Relaxed structures from a DFT study of Co at the Σ9 (114)[1-10] symmetric tilt grain boundary in bcc W

They can include metastable forms and reference structures, such as a clean host or a free molecule. Learned potentials proposed many of the starting structures, and made any amorphous part.

A slab (CoW135, net moment 1.4 μB), relaxed in r2SCAN with the first 16 atoms held:
136
Lattice="8.9633 0 0 0 9.507 0 0 0 37.62" pbc="T T F"
W 1.118 1.803 18.178
W 5.6 1.803 18.178
W 3.359 6.556 18.178
W 7.84 6.556 18.178
W 3.359 2.422 19.539
W 7.84 2.422 19.539
W 1.118 7.175 19.539
W 5.6 7.175 19.539
W 1.118 4.515 19.801
W 5.6 4.515 19.801
W 3.359 9.269 19.801
W 7.84 9.269 19.801
W 1.118 1.886 20.932
W 5.6 1.886 20.932
W 3.359 6.64 20.932
W 7.84 6.64 20.932
W 7.83 2.391 6.491
W 1.11 7.121 6.513
W 5.587 7.121 6.513
Co 3.351 2.344 6.667
W 1.137 0.146 7.174
W 5.564 0.149 7.174
W 3.351 4.854 7.186
W 7.836 4.885 7.166
W 1.089 2.864 7.774
W 5.617 2.866 7.775
W 3.354 7.593 7.78
W 7.834 7.619 7.774
W 3.352 0.717 8.534
W 7.834 0.756 8.502
W 1.118 5.516 8.514
W 5.588 5.516 8.514
W 3.354 3.417 9.312
W 7.836 3.419 9.318
W 1.109 8.178 9.323
W 5.598 8.179 9.323
W 1.113 1.305 10.054
W 5.594 1.305 10.055
W 3.353 6.05 10.06
W 7.834 6.053 10.057
W 1.116 3.926 10.801
W 5.592 3.926 10.801
W 3.354 8.68 10.795
W 7.836 8.682 10.795
W 3.353 1.801 11.536
W 7.835 1.805 11.532
W 1.113 6.56 11.538
W 5.594 6.561 11.538
W 3.355 4.451 12.287
W 7.836 4.454 12.287
W 1.114 9.208 12.289
W 5.595 9.208 12.29
W 1.113 2.346 13.047
W 5.598 2.345 13.046
W 3.355 7.096 13.047
W 7.837 7.1 13.043
W 3.356 0.229 13.773
W 7.838 0.23 13.774
W 1.112 4.983 13.774
W 5.599 4.983 13.774
W 3.356 2.864 14.521
W 7.837 2.863 14.52
W 1.115 7.617 14.523
W 5.596 7.618 14.523
W 1.115 0.739 15.263
W 5.596 0.739 15.263
W 3.356 5.493 15.261
W 7.837 5.492 15.261
W 1.115 3.402 16.03
W 5.597 3.402 16.03
W 3.356 8.155 16.029
W 7.837 8.155 16.029
W 3.356 1.265 16.786
W 7.838 1.266 16.786
W 1.116 6.02 16.786
W 5.597 6.019 16.786
W 3.358 3.978 17.468
W 7.84 3.977 17.465
W 1.117 8.731 17.468
W 5.598 8.731 17.469
W 3.359 4.044 21.601
W 7.84 4.044 21.601
W 1.118 8.797 21.601
W 5.599 8.797 21.601
W 3.358 1.349 22.344
W 7.84 1.349 22.344
W 1.117 6.102 22.344
W 5.599 6.102 22.344
W 1.117 3.485 23.084
W 5.599 3.485 23.084
W 3.358 8.238 23.084
W 7.839 8.238 23.084
W 1.118 0.824 23.851
W 5.599 0.824 23.851
W 3.359 5.578 23.851
W 7.84 5.578 23.851
W 3.358 2.948 24.574
W 7.84 2.948 24.574
W 1.118 7.702 24.574
W 5.599 7.702 24.574
W 3.358 0.308 25.321
W 7.839 0.308 25.321
W 1.117 5.061 25.321
W 5.598 5.061 25.321
W 1.116 2.42 26.072
W 5.598 2.42 26.072
W 3.357 7.173 26.072
W 7.839 7.173 26.072
W 3.357 4.537 26.822
W 7.839 4.537 26.822
W 1.116 9.29 26.822
W 5.598 9.29 26.822
W 3.357 1.912 27.557
W 7.838 1.912 27.557
W 1.116 6.666 27.557
W 5.597 6.666 27.557
W 1.117 4.037 28.291
W 5.598 4.037 28.291
W 3.358 8.79 28.291
W 7.839 8.79 28.291
W 1.116 1.366 29.102
W 5.597 1.366 29.102
W 3.357 6.12 29.102
W 7.838 6.12 29.102
W 3.357 3.467 29.841
W 7.839 3.467 29.841
W 1.116 8.22 29.841
W 5.598 8.22 29.841
W 3.355 0.738 30.454
W 7.836 0.738 30.454
W 1.114 5.492 30.454
W 5.596 5.492 30.454
W 1.114 2.982 31.11
W 5.595 2.982 31.11
W 3.354 7.735 31.11
W 7.836 7.735 31.11

A slab (CoW136, net moment 1.8 μB), relaxed in r2SCAN with the first 16 atoms held:
137
Lattice="8.9633 0 0 0 9.507 0 0 0 37.62" pbc="T T F"
W 1.118 1.803 18.178
W 5.6 1.803 18.178
W 3.359 6.556 18.178
W 7.84 6.556 18.178
W 3.359 2.422 19.539
W 7.84 2.422 19.539
W 1.118 7.175 19.539
W 5.6 7.175 19.539
W 1.118 4.515 19.801
W 5.6 4.515 19.801
W 3.359 9.269 19.801
W 7.84 9.269 19.801
W 1.118 1.886 20.932
W 5.6 1.886 20.932
W 3.359 6.64 20.932
W 7.84 6.64 20.932
Co 5.595 4.425 5.888
W 3.379 2.467 6.487
W 7.807 2.466 6.486
W 1.109 7.005 6.51
W 5.593 6.987 6.494
W 3.372 4.963 7.107
W 7.822 4.963 7.106
W 1.114 0.12 7.151
W 5.598 0.107 7.171
W 5.598 2.832 7.799
W 1.115 2.88 7.751
W 3.355 7.601 7.791
W 7.84 7.601 7.791
W 3.348 0.756 8.487
W 7.847 0.756 8.489
W 1.115 5.512 8.547
W 5.597 5.511 8.562
W 3.352 3.423 9.326
W 7.844 3.423 9.325
W 1.117 8.182 9.306
W 5.598 8.178 9.303
W 1.116 1.302 10.042
W 5.598 1.291 10.068
W 3.352 6.054 10.057
W 7.843 6.054 10.057
W 1.116 3.923 10.797
W 5.598 3.919 10.805
W 3.354 8.687 10.794
W 7.843 8.687 10.794
W 3.354 1.806 11.526
W 7.841 1.806 11.526
W 1.116 6.562 11.545
W 5.598 6.559 11.545
W 3.358 4.451 12.296
W 7.839 4.451 12.296
W 1.116 9.209 12.284
W 5.598 9.206 12.283
W 1.118 2.344 13.04
W 5.599 2.344 13.045
W 3.358 7.098 13.044
W 7.84 7.098 13.044
W 3.359 0.229 13.773
W 7.84 0.229 13.773
W 1.118 4.983 13.775
W 5.599 4.983 13.777
W 3.358 2.862 14.519
W 7.84 2.862 14.519
W 1.117 7.618 14.523
W 5.599 7.617 14.524
W 1.117 0.738 15.261
W 5.598 0.737 15.261
W 3.357 5.492 15.263
W 7.84 5.492 15.264
W 1.117 3.401 16.028
W 5.599 3.401 16.029
W 3.357 8.155 16.029
W 7.84 8.155 16.029
W 3.357 1.266 16.787
W 7.84 1.266 16.787
W 1.117 6.018 16.787
W 5.598 6.019 16.786
W 3.36 3.977 17.467
W 7.841 3.977 17.466
W 1.118 8.731 17.466
W 5.6 8.731 17.467
W 3.359 4.044 21.601
W 7.84 4.044 21.601
W 1.118 8.797 21.601
W 5.6 8.798 21.601
W 3.358 1.349 22.344
W 7.84 1.349 22.344
W 1.117 6.102 22.343
W 5.599 6.103 22.344
W 1.117 3.485 23.084
W 5.599 3.485 23.084
W 3.358 8.238 23.084
W 7.84 8.238 23.084
W 1.118 0.824 23.851
W 5.6 0.825 23.851
W 3.359 5.578 23.851
W 7.841 5.578 23.851
W 3.359 2.948 24.574
W 7.84 2.948 24.574
W 1.118 7.702 24.574
W 5.599 7.702 24.574
W 3.358 0.308 25.321
W 7.84 0.308 25.321
W 1.117 5.061 25.321
W 5.599 5.061 25.321
W 1.117 2.42 26.072
W 5.598 2.42 26.072
W 3.357 7.173 26.072
W 7.839 7.173 26.072
W 3.358 4.537 26.822
W 7.839 4.537 26.822
W 1.117 9.29 26.822
W 5.598 9.29 26.822
W 3.357 1.912 27.557
W 7.839 1.912 27.557
W 1.116 6.666 27.557
W 5.598 6.666 27.557
W 1.117 4.037 28.291
W 5.599 4.037 28.291
W 3.358 8.79 28.291
W 7.84 8.79 28.291
W 1.116 1.366 29.102
W 5.598 1.366 29.102
W 3.357 6.12 29.102
W 7.839 6.12 29.102
W 3.358 3.467 29.841
W 7.839 3.467 29.841
W 1.117 8.22 29.841
W 5.598 8.22 29.841
W 3.355 0.738 30.454
W 7.837 0.738 30.454
W 1.114 5.492 30.454
W 5.596 5.492 30.454
W 1.114 2.982 31.11
W 5.596 2.982 31.11
W 3.355 7.735 31.11
W 7.836 7.735 31.11

A slab (CoW135, net moment 1.7 μB), relaxed in r2SCAN with the first 16 atoms held:
136
Lattice="8.9633 0 0 0 9.507 0 0 0 37.62" pbc="T T F"
W 1.118 1.803 18.178
W 5.6 1.803 18.178
W 3.359 6.556 18.178
W 7.84 6.556 18.178
W 3.359 2.422 19.539
W 7.84 2.422 19.539
W 1.118 7.175 19.539
W 5.6 7.175 19.539
W 1.118 4.515 19.801
W 5.6 4.515 19.801
W 3.359 9.269 19.801
W 7.84 9.269 19.801
W 1.118 1.886 20.932
W 5.6 1.886 20.932
W 3.359 6.64 20.932
W 7.84 6.64 20.932
W 3.345 2.367 6.505
W 7.827 2.367 6.505
W 1.104 7.12 6.505
W 5.586 7.12 6.505
W 1.107 0.126 7.159
W 5.589 0.126 7.159
W 3.348 4.88 7.159
W 7.83 4.88 7.159
W 1.109 2.856 7.775
W 5.59 2.856 7.775
W 3.35 7.609 7.775
W 7.831 7.609 7.775
W 3.35 0.753 8.51
W 7.831 0.753 8.51
W 1.109 5.506 8.51
W 5.59 5.506 8.51
W 3.351 3.422 9.322
W 7.833 3.422 9.322
W 1.11 8.176 9.322
W 5.592 8.176 9.322
W 1.109 1.299 10.056
W 5.591 1.299 10.056
W 3.35 6.052 10.056
W 7.832 6.052 10.056
W 1.11 3.926 10.799
W 5.592 3.926 10.799
W 3.351 8.679 10.799
W 7.833 8.679 10.799
W 3.351 1.803 11.534
W 7.832 1.803 11.534
W 1.11 6.556 11.534
W 5.592 6.556 11.534
W 3.352 4.451 12.29
W 7.834 4.451 12.29
W 1.111 9.204 12.29
W 5.593 9.204 12.29
W 1.113 2.343 13.044
W 5.594 2.343 13.044
W 3.353 7.096 13.044
W 7.835 7.096 13.044
W 3.354 0.228 13.773
W 7.836 0.228 13.773
W 1.113 4.981 13.773
W 5.595 4.981 13.773
W 3.354 2.861 14.521
W 7.836 2.861 14.521
W 1.113 7.615 14.521
W 5.595 7.615 14.521
W 1.113 0.737 15.262
W 5.595 0.737 15.262
W 3.354 5.49 15.262
W 7.836 5.49 15.262
W 1.114 3.4 16.028
W 5.596 3.4 16.028
W 3.355 8.153 16.029
W 7.836 8.153 16.029
W 3.356 1.264 16.787
W 7.838 1.264 16.787
W 1.115 6.018 16.786
W 5.596 6.018 16.786
W 3.358 3.976 17.466
W 7.839 3.977 17.466
W 1.117 8.73 17.467
W 5.598 8.73 17.467
W 3.359 4.041 21.602
W 7.841 4.043 21.603
W 1.118 8.799 21.602
W 5.6 8.799 21.602
W 7.84 1.349 22.347
W 3.358 1.35 22.347
W 1.117 6.102 22.339
W 5.6 6.102 22.34
W 1.115 3.484 23.087
W 5.601 3.484 23.087
W 3.358 8.238 23.084
W 7.84 8.24 23.082
W 3.359 5.576 23.844
W 1.119 0.826 23.85
W 5.599 0.825 23.85
W 7.84 5.579 23.851
W 3.359 2.944 24.581
W 7.84 2.947 24.579
W 1.117 7.704 24.576
W 5.599 7.705 24.576
W 3.358 0.308 25.33
W 7.84 0.309 25.331
W 1.115 5.062 25.312
W 5.6 5.062 25.312
W 1.118 2.42 26.079
W 5.597 2.42 26.079
W 3.357 7.176 26.063
W 7.839 7.178 26.066
W 3.357 4.525 26.801
W 7.839 4.533 26.825
W 1.123 9.296 26.825
W 5.591 9.297 26.824
W 3.357 1.897 27.576
W 7.839 1.91 27.571
W 1.107 6.669 27.554
W 5.607 6.669 27.554
W 1.119 4.036 28.287
W 5.596 4.036 28.286
W 3.358 8.782 28.319
W 7.839 8.787 28.305
W 3.357 6.091 29.02
W 1.115 1.388 29.114
W 5.598 1.388 29.114
W 7.839 6.128 29.089
W 3.357 3.468 29.84
W 1.142 8.222 29.818
W 5.573 8.222 29.819
W 7.84 3.481 29.86
W 7.838 0.728 30.436
Co 3.356 0.801 30.351
W 1.142 5.563 30.475
W 5.571 5.561 30.474
W 1.115 3.017 31.104
W 5.596 3.019 31.104
W 3.355 7.419 31.068
W 7.837 7.684 31.094
